Relaxed structures from a DFT study of the aqueous equilibrium [Sn(H2O)5]²⁺ + C2O4²⁻ ⇌ [Sn(C2O4)(H2O)2] + 3 H2O; ligand, in any protonation state: oxalate

They can include metastable forms and fragments. Learned potentials proposed many of the starting structures.

A dissolved species (2 C, 4 H, 6 O and 1 Sn atoms, singlet), relaxed in B3LYP-D4 in a continuum of water:
13
pbc="F F F"
Sn -0.057 -1.548 -0.477
O 0.463 0.513 -1.05
C 0.276 1.433 -0.165
O 0.513 2.627 -0.326
C -0.299 0.937 1.209
O -0.505 1.749 2.107
O -0.519 -0.332 1.29
O 2.191 -1.433 0.615
O -2.364 -0.732 -1.05
H 2.885 -1.898 0.118
H 2.52 -0.524 0.724
H -2.669 -1.03 -1.924
H -2.437 0.237 -1.072

A dissolved species (2 C, 6 H, 7 O and 1 Sn atoms, singlet), relaxed in B3LYP-D4 in a continuum of water:
16
pbc="F F F"
Sn 0.694 -0.851 -0.778
O 1.441 1.283 -1.046
C 0.886 2.197 -0.339
O 1.167 3.397 -0.362
C -0.247 1.696 0.625
O -0.481 0.431 0.591
O -0.837 2.503 1.342
O 2.109 -0.775 1.288
O -0.926 -2.367 0.605
O -1.238 -0.07 -2.193
H 2.405 -1.653 1.581
H 1.633 -0.4 2.048
H -1.356 -3.05 0.065
H -1.655 -1.835 0.966
H -1.972 0.267 -1.652
H -1.626 -0.772 -2.741

A dissolved species (2 C, 2 H, 5 O and 1 Sn atoms, singlet), relaxed in B3LYP-D4 in a continuum of water:
10
pbc="F F F"
Sn -0.774 1.121 1.445
O -1.411 0.491 -0.547
C -1.046 -0.685 -0.943
O -1.315 -1.178 -2.032
C -0.196 -1.503 0.093
O 0.031 -0.9 1.214
O 0.195 -2.628 -0.195
O 1.123 1.84 0.306
H 1.6 1.147 -0.185
H 1.792 2.296 0.846

A dissolved species (2 C, 6 H, 7 O and 1 Sn atoms, singlet), relaxed in B3LYP-D4 in a continuum of water:
16
pbc="F F F"
Sn 1.04 0.368 -0.764
O -0.57 -0.029 0.699
C -1.277 -1.098 0.584
O -2.202 -1.415 1.332
C -0.894 -2.034 -0.616
O -1.524 -3.08 -0.785
O 0.076 -1.616 -1.343
O -0.999 1.343 -1.879
O 0.986 2.317 0.984
O 2.2 -0.92 1.054
H -1.75 1.42 -1.267
H 1.043 3.192 0.568
H 1.628 -1.58 1.48
H 2.968 -1.421 0.729
H -0.856 2.242 -2.22
H 0.13 2.312 1.444

A dissolved species with 12 outer waters (2 C, 30 H, 19 O and 1 Sn atoms, singlet), relaxed in B3LYP-D4 in a continuum of water:
52
pbc="F F F"
Sn 1.122 -0.469 -1.327
O 2.437 1.407 -1.816
C 2.301 2.422 -1.06
O 2.862 3.519 -1.198
C 1.326 2.223 0.146
O 0.824 1.06 0.269
O 1.085 3.172 0.909
O 2.652 -1.181 0.513
O -0.739 -1.282 0.274
O -0.815 0.855 -2.133
H 2.845 -2.132 0.299
H 2.113 -1.203 1.337
H -1.224 -2.059 -0.043
H -1.397 -0.525 0.294
H -1.448 0.942 -1.382
H -1.257 0.253 -2.788
O 3.081 -3.743 -0.282
H 2.631 -4.397 0.274
H 2.619 -3.788 -1.157
O -1.802 -0.964 -3.894
H -2.767 -1.019 -3.955
H -1.519 -1.83 -3.52
O 1.899 -3.782 -2.766
H 2.275 -3.017 -3.228
H 0.928 -3.618 -2.766
O -2.325 0.857 0.191
H -3.233 0.607 0.491
H -1.993 1.502 0.868
O -4.704 0.09 1.312
H -5.093 -0.707 0.921
H -4.304 -0.21 2.167
O -0.882 -3.378 -2.812
H -1.232 -3.48 -1.912
H -1.263 -4.123 -3.306
O -3.512 -0.607 3.684
H -3.441 -1.565 3.812
H -2.587 -0.269 3.766
O -1.374 2.547 2.132
H -1.183 1.854 2.806
H -0.493 2.808 1.785
O -0.957 0.424 3.875
H -0.293 -0.191 3.474
H -0.643 0.6 4.776
O 0.721 -1.302 2.553
H 0.728 -2.166 2.992
H 0.116 -1.405 1.775
O 1.865 5.842 0.916
H 1.634 4.887 0.856
H 1.338 6.172 1.659
O 4.575 3.779 -3.356
H 4.548 2.934 -3.828
H 3.957 3.654 -2.596

A dissolved species with 12 outer waters (2 C, 28 H, 18 O and 1 Sn atoms, singlet), relaxed in B3LYP-D4 in a continuum of water:
49
pbc="F F F"
Sn -0.314 -1.305 -1.712
O 0.386 0.646 -2.502
C 0.06 1.699 -1.846
O 0.414 2.848 -2.121
C -0.864 1.463 -0.606
O -1.339 2.43 -0.013
O -1.061 0.23 -0.298
O 1.571 -1.019 -0.226
O -2.399 -0.544 -2.761
H 2.305 -1.671 -0.341
H 2.021 -0.114 -0.227
H -2.497 -0.977 -3.645
H -3.168 -0.858 -2.213
O 0.619 -1.321 2.322
H 0.98 -1.232 1.404
H 1.336 -1.712 2.843
O -1.732 -2.737 2.439
H -1.654 -3.521 1.875
H -0.851 -2.292 2.385
O -4.425 -1.362 -1.128
H -4.557 -2.321 -1.186
H -4.032 -1.208 -0.232
O -3.148 -0.719 1.207
H -2.403 -0.341 0.686
H -2.734 -1.487 1.671
O 1.886 2.823 1.775
H 1.179 2.326 2.253
H 1.433 3.491 1.212
O 0.09 1.286 3.207
H -0.856 1.454 2.991
H 0.26 0.365 2.906
O 3.788 -2.629 -0.401
H 4.049 -2.971 -1.271
H 3.815 -3.398 0.191
O 2.907 1.24 -0.188
H 3.754 0.837 0.108
H 2.581 1.8 0.564
O -2.506 -1.723 -5.235
H -3.396 -1.835 -5.605
H -2.146 -2.623 -5.194
O 0.821 4.679 -0.039
H 0.609 4.076 -0.787
H 1.56 5.219 -0.357
O 5.162 -0.293 0.401
H 4.751 -1.156 0.171
H 5.399 -0.371 1.338
O -2.548 1.809 2.42
H -2.907 0.92 2.221
H -2.199 2.1 1.546
